Relaxed structures from a DFT study of amorphous Ti20Si80; melt-quenched

They can include metastable forms, forms that only their symmetry keeps from distorting, and reference structures, such as a clean host or a free molecule. Many lattices were held, and may come from another functional. Learned potentials proposed many of the starting structures, and made any amorphous part.

A cell of the glass (112 Si and 28 Ti atoms), relaxed in PBEsol with its volume free:
140
Lattice="12.8823 0 0 0 12.8823 0 0 0 12.8823" pbc="T T T"
Si 11.728 3.133 0.008
Si 8.083 3 0.062
Si 2.192 4.207 0.335
Si 12.745 5.231 0.338
Si 4.331 7.397 0.555
Si 1.805 10.73 0.584
Si 3.744 12.558 0.628
Si 10.024 11.758 1.032
Ti 2.742 1.977 1.146
Si 6.161 0.091 1.213
Si 7.169 4.88 1.18
Si 4.446 10.166 1.34
Si 8.189 8.388 1.427
Ti 8.6 0.974 1.499
Si 10.441 5.75 1.539
Si 1.169 12.83 1.477
Ti 11.608 1.083 1.741
Si 11.552 9.895 1.715
Si 10.07 3.092 1.835
Ti 12.507 7.304 1.842
Ti 2.38 8.528 1.814
Si 0.557 3.01 1.93
Si 2.632 5.954 1.947
Ti 5.985 2.539 1.995
Ti 7.358 10.885 1.967
Si 6.38 6.939 2.061
Si 4.7 4.637 2.543
Si 10.19 8.04 2.84
Si 4.108 0.776 2.884
Si 0.216 5.048 3.026
Ti 2.692 11.268 3.061
Si 5.932 9.048 3.153
Si 8.153 2.822 3.327
Si 0.486 9.694 3.261
Si 9.524 10.379 3.365
Si 5.292 11.577 3.366
Si 12.789 12.082 3.432
Si 2.856 3.387 3.489
Si 9.548 4.844 3.539
Si 10.209 12.756 3.532
Ti 1.43 1.321 3.638
Si 7.637 0.079 3.746
Ti 4.377 6.906 3.691
Ti 7.046 5.097 3.791
Si 1.403 7.033 3.895
Si 7.863 7.691 4.073
Si 11.491 1.984 4.248
Si 2.907 8.935 4.343
Si 5.713 1.565 4.467
Si 11.722 6.95 4.464
Si 11.564 4.41 4.812
Ti 7.235 10.428 4.892
Ti 4.762 4.19 5.132
Si 2.345 5.18 5.121
Si 9.07 1.806 5.264
Si 2.35 12.603 5.288
Ti 9.825 8.572 5.442
Si 12.422 9.113 5.421
Si 4.011 10.826 5.36
Si 3.307 2.033 5.532
Si 5.16 8.574 5.499
Si 9.017 6.112 5.598
Si 0.138 0.84 5.748
Si 1.106 3.03 5.702
Si 9.736 11.106 5.748
Si 7.152 3.283 5.752
Si 6.26 6.363 5.752
Si 12.148 11.409 5.78
Si 5.734 12.292 6.065
Si 8.074 12.683 6.342
Si 1.619 8.671 6.353
Ti 10.708 0.469 6.607
Si 7.533 8.519 6.699
Si 4.152 6.119 6.778
Ti 5.38 1.808 6.983
Si 12.297 4.028 7.096
Si 8.153 4.837 7.43
Ti 2.776 3.912 7.46
Si 10.834 7.505 7.599
Ti 5.36 10.045 7.562
Si 1.87 12.412 7.567
Si 5.672 4.2 7.689
Si 1.978 6.718 7.68
Ti 8.394 2.119 7.75
Si 9.54 9.739 7.835
Si 2.797 10.21 7.769
Si 12.434 12.072 8.066
Ti 0.475 1.665 8.186
Si 10.887 2.483 8.179
Si 12.676 6.034 8.224
Si 3.127 1.499 8.349
Ti 6.53 6.773 8.335
Si 4.8 12.481 8.254
Si 9.088 12.086 8.559
Si 9.217 6.413 8.978
Si 7.5 9.178 9.006
Si 6.45 1.115 9.176
Si 4.332 5.509 9.189
Si 9.45 3.95 9.337
Si 0.984 3.852 9.427
Si 4.683 8.301 9.401
Si 11.165 8.889 9.534
Si 6.841 11.387 9.653
Ti 10.983 0.393 9.818
Si 1.707 10.011 9.85
Ti 4.709 2.956 9.932
Si 2.682 7.176 9.968
Si 4.532 10.624 9.951
Si 12.32 10.895 10.128
Si 8.58 1.02 10.386
Si 0.703 0.349 10.509
Si 12.147 2.543 10.504
Si 7.371 3.263 10.457
Si 6.299 5.35 10.532
Si 4.423 0.319 10.605
Si 12.771 5.644 10.649
Si 0.437 8.067 10.608
Si 2.759 4.519 10.804
Si 7.618 7.431 10.77
Si 10.488 6.176 11.011
Si 9.487 9.108 11.24
Si 9.99 11.436 11.329
Si 2.728 2.063 11.438
Si 2.616 11.737 11.376
Si 9.837 3.99 11.703
Si 5.742 8.622 11.742
Ti 3.318 9.149 11.748
Ti 6.49 1.315 11.807
Ti 5.563 11.321 12.171
Si 10.45 0.92 12.316
Ti 1.851 6.515 12.336
Si 7.995 12.295 12.408
Si 7.625 9.875 12.499
Si 0.595 1.426 12.602
Si 4.681 3.003 12.638
Si 5.23 5.328 12.638
Ti 12.298 11.792 12.57
Si 10.837 7.817 12.732
Si 0.374 8.929 12.841
Si 8.667 6.413 12.872

A cell of the glass (112 Si and 28 Ti atoms), relaxed in PBEsol with its volume free:
140
Lattice="12.8836 0 0 0 12.8836 0 0 0 12.8836" pbc="T T T"
Ti 12.699 6.214 0.098
Si 12.82 10.721 0.24
Si 1.452 8.324 0.293
Si 4.987 12.345 0.274
Ti 4.529 5.931 0.414
Si 10.702 2.205 0.556
Si 6.659 7.595 0.633
Si 12.832 3.617 0.698
Si 2.351 10.603 0.755
Si 7.926 11.892 0.791
Si 11.854 8.645 0.955
Ti 8.648 3.783 1.113
Si 0.195 1.037 1.197
Si 3.127 0.96 1.23
Si 2.053 6.07 1.333
Si 6.243 1.623 1.359
Si 8.745 6.401 1.365
Si 4.737 10.089 1.441
Si 2.379 3.447 1.495
Si 10.91 0.032 1.685
Si 5.743 3.971 1.674
Si 9.599 9.436 1.764
Si 7.088 9.748 1.831
Ti 3.123 8.31 2.247
Si 10.875 4.917 2.329
Ti 8.667 1.048 2.492
Ti 6.148 12.064 2.511
Si 1.879 12.219 2.49
Si 12.368 7.008 2.639
Si 5.455 7.059 2.728
Si 12.46 11.509 2.912
Ti 0.525 4.716 3.03
Ti 11.223 2.439 3.091
Ti 3.76 5.107 3.075
Si 0.878 2.226 3.218
Si 7.28 5.209 3.212
Si 9.565 11.447 3.233
Si 3.79 2.533 3.315
Si 1.041 9.282 3.285
Ti 7.944 7.893 3.368
Si 3.89 11.351 3.432
Ti 11.361 9.245 3.583
Si 9.043 3.593 3.706
Si 10.226 6.807 3.77
Si 1.714 6.779 3.87
Ti 5.332 9.321 3.981
Si 4.864 0.606 4.105
Si 7.579 10.474 4.22
Si 7.34 0.016 4.568
Si 12.322 0.421 4.641
Si 1.803 0.503 4.611
Si 7.239 2.367 4.632
Si 3.865 7.376 4.577
Si 9.748 0.778 4.832
Si 5.403 3.813 4.911
Si 2.56 3.908 4.967
Si 3.014 9.968 5.171
Ti 6.012 6.298 5.288
Si 10.831 11.136 5.283
Ti 10.72 4.8 5.446
Si 8.493 6.125 5.383
Ti 12.415 7.113 5.388
Si 9.617 8.781 5.4
Si 0.334 4.347 5.522
Si 0.087 9.623 5.523
Si 11.54 2.443 5.823
Si 7.038 8.499 5.887
Ti 3.486 1.633 6.029
Si 1.798 7.955 6.122
Si 5.495 10.538 6.222
Si 8.741 3.447 6.269
Si 5.558 0.046 6.365
Si 3.855 5.591 6.351
Si 2.423 11.887 6.472
Si 1.026 2.059 6.581
Si 8.893 11.516 6.838
Ti 7.959 1.027 6.857
Si 10.303 6.969 6.88
Ti 11.105 0.138 7.011
Si 5.697 2.438 7.026
Ti 4.192 8.42 6.968
Si 0.179 11.356 7.148
Si 6.804 4.566 7.219
Si 12.718 5.468 7.44
Ti 2.181 4.205 7.528
Si 7.934 9.584 7.796
Si 5.814 6.687 8.042
Si 3.807 0.057 8.145
Si 9.861 2.153 8.116
Si 10.124 4.607 8.148
Si 2.438 6.793 8.114
Si 0.019 7.779 8.082
Si 0.594 0.601 8.366
Ti 12.227 3.089 8.403
Si 3.664 2.465 8.484
Si 5.757 10.099 8.64
Si 3.231 10.51 8.617
Si 6.521 12.751 8.611
Si 9.287 7.889 8.756
Si 0.872 9.904 8.878
Si 10.277 11.464 8.868
Si 4.432 4.875 8.962
Si 8.079 4.443 9.409
Si 11.371 0.759 9.536
Si 8.159 1.419 9.523
Ti 5.947 2.693 9.629
Si 3.893 8.262 9.567
Si 7.504 6.733 9.747
Si 10.943 9.314 9.72
Ti 0.865 5.706 9.771
Si 1.608 3.149 9.884
Si 11.373 4.79 10.252
Ti 4.89 12.119 10.361
Si 11.823 7.204 10.539
Si 0.904 0.016 10.645
Si 12.624 10.808 10.804
Si 9.319 12.588 10.776
Si 3.847 1.886 10.912
Si 3.466 6.254 10.885
Si 1.387 7.844 10.855
Ti 9.968 2.548 10.988
Si 12.452 2.467 11.032
Ti 2.336 10.135 11.046
Si 5.199 9.749 11.126
Si 5.032 4.346 11.348
Si 7.178 8.444 11.382
Si 7.169 11.78 11.413
Si 7.579 3.373 11.505
Si 9.377 9.26 11.518
Si 6.163 1.227 11.757
Si 2.894 12.594 11.899
Si 1.815 4.726 12.021
Ti 11.624 0.07 12.051
Ti 1.671 2.015 12.249
Si 10.609 4.693 12.566
Si 10.295 7.293 12.556
Si 3.999 8.304 12.639
Si 8.439 1.365 12.802
Si 6.913 5.282 12.822
Si 9.979 11.087 12.874

A cell of the glass (112 Si and 28 Ti atoms), relaxed in PBEsol with its volume free:
140
Lattice="12.8459 0 0 0 12.8459 0 0 0 12.8459" pbc="T T T"
Ti 0.615 2.888 0.06
Si 1.118 9.848 0.18
Si 1.748 0.373 0.28
Ti 6.988 3.177 0.296
Si 11.563 6.198 0.384
Si 9.119 11.928 0.364
Si 2.421 7.847 0.499
Si 10.551 2.675 0.574
Si 4.686 8.591 0.71
Si 9.37 9.179 0.73
Si 12.394 11.679 0.706
Si 12.572 8.201 1.153
Si 3.848 5.931 1.414
Si 7.256 5.892 1.423
Ti 9.517 4.744 1.513
Ti 1.177 5.888 1.468
Si 2.407 3.693 1.708
Si 5.867 11.878 1.685
Si 11.459 0.73 1.753
Si 12.034 4.205 1.756
Ti 8.859 1.16 1.869
Si 5.875 1.581 1.97
Si 5.561 4.336 2.204
Si 11.05 9.895 2.332
Si 1.881 10.613 2.273
Si 0.609 1.802 2.433
Si 7.659 8.174 2.427
Ti 8.014 10.745 2.416
Si 2.23 0.13 2.812
Si 7.853 3.288 2.837
Si 9.582 6.827 2.881
Si 5.674 9.417 2.944
Si 2.886 7.543 3.022
Si 4.043 11.108 3.051
Si 3.978 2.87 3.242
Ti 12.691 11.819 3.334
Si 10.156 12.221 3.267
Si 0.271 7.553 3.414
Ti 5.419 6.752 3.482
Si 7.122 0.191 3.56
Si 1.59 5.189 3.853
Ti 11.696 5.44 3.891
Ti 4.539 0.597 3.995
Si 9.251 4.688 4.229
Si 10.944 8.359 4.205
Si 9.578 1.688 4.263
Si 1.463 9.424 4.278
Si 0.68 3.079 4.409
Si 6.702 4.731 4.46
Si 3.892 4.926 4.529
Si 8.268 9.33 4.579
Si 7.832 6.853 4.916
Ti 6.174 11.162 5.09
Si 8.745 11.601 5.07
Si 11.314 3.149 5.192
Si 11.581 0.32 5.322
Si 2.579 1.731 5.296
Si 5.985 8.6 5.328
Si 3.543 11.655 5.44
Si 1.164 12.623 5.363
Si 6.244 1.861 5.493
Si 12.115 10.375 5.474
Si 0.415 6.222 5.732
Si 10.245 6.619 5.746
Si 4.489 6.738 6.084
Si 8.481 1.66 6.335
Ti 9.948 9.259 6.444
Si 6.05 3.951 6.598
Ti 1.773 10.408 6.648
Si 4.737 0.561 6.802
Ti 0.426 1.962 6.827
Si 9.08 3.982 6.934
Si 3.699 4.494 6.874
Si 4.644 10.05 6.856
Si 0.72 8.147 6.994
Si 10.476 11.776 6.966
Ti 11.56 4.872 7.127
Si 7.78 10.473 7.059
Si 7.636 6.021 7.244
Si 3.089 8.239 7.226
Si 1.314 4.367 7.432
Si 10.772 2.114 7.558
Si 2.987 2.234 7.61
Si 0.242 12.285 7.623
Si 6.137 7.924 7.699
Si 11.227 7.498 7.759
Si 8.44 12.796 8.055
Ti 12.155 9.961 8.216
Si 3.389 11.776 8.173
Si 8.745 7.896 8.345
Ti 6.033 11.754 8.381
Ti 5.361 5.607 8.587
Si 0.842 6.439 8.643
Si 7.346 3.844 8.742
Si 6.502 1.47 8.842
Si 12.361 3.281 8.96
Si 9.74 10.104 9.059
Si 1.739 10.113 9.169
Si 1.642 0.415 9.284
Si 4.44 3.4 9.39
Si 2.909 5.288 9.443
Si 3.947 7.872 9.409
Si 7.032 9.651 9.395
Ti 9.823 3.847 9.49
Si 11.434 5.805 9.596
Ti 4.121 0.924 9.684
Si 9.936 1.157 9.685
Si 11.219 11.911 9.728
Ti 1.798 2.935 9.844
Si 4.701 10.254 9.894
Si 11.007 8.117 10.146
Si 8.842 6.068 10.246
Si 6.384 7.287 10.284
Ti 8.561 11.835 10.586
Si 8.064 2.3 10.747
Si 0.263 8.935 10.666
Si 6.05 12.282 10.887
Si 1.603 6.948 10.969
Ti 8.642 8.544 11.024
Si 0.368 1.146 11.111
Si 6.298 4.861 11.054
Si 5.622 2.245 11.219
Si 11.421 2.908 11.201
Ti 0.412 11.43 11.178
Ti 2.878 9.293 11.269
Si 2.929 12.001 11.309
Si 12.801 5.092 11.504
Ti 4.152 6.562 11.653
Si 2.348 4.633 11.845
Si 10.698 10.567 11.827
Si 9.074 4.224 11.929
Ti 10.942 0.467 12.035
Si 3.048 2.274 12.04
Si 4.833 10.744 12.404
Si 7.452 0.671 12.524
Si 7.35 10.289 12.531
Si 6.633 7.551 12.642
Si 4.648 4.2 12.712
Si 9.291 6.732 12.738
Ti 4.67 0.47 12.771
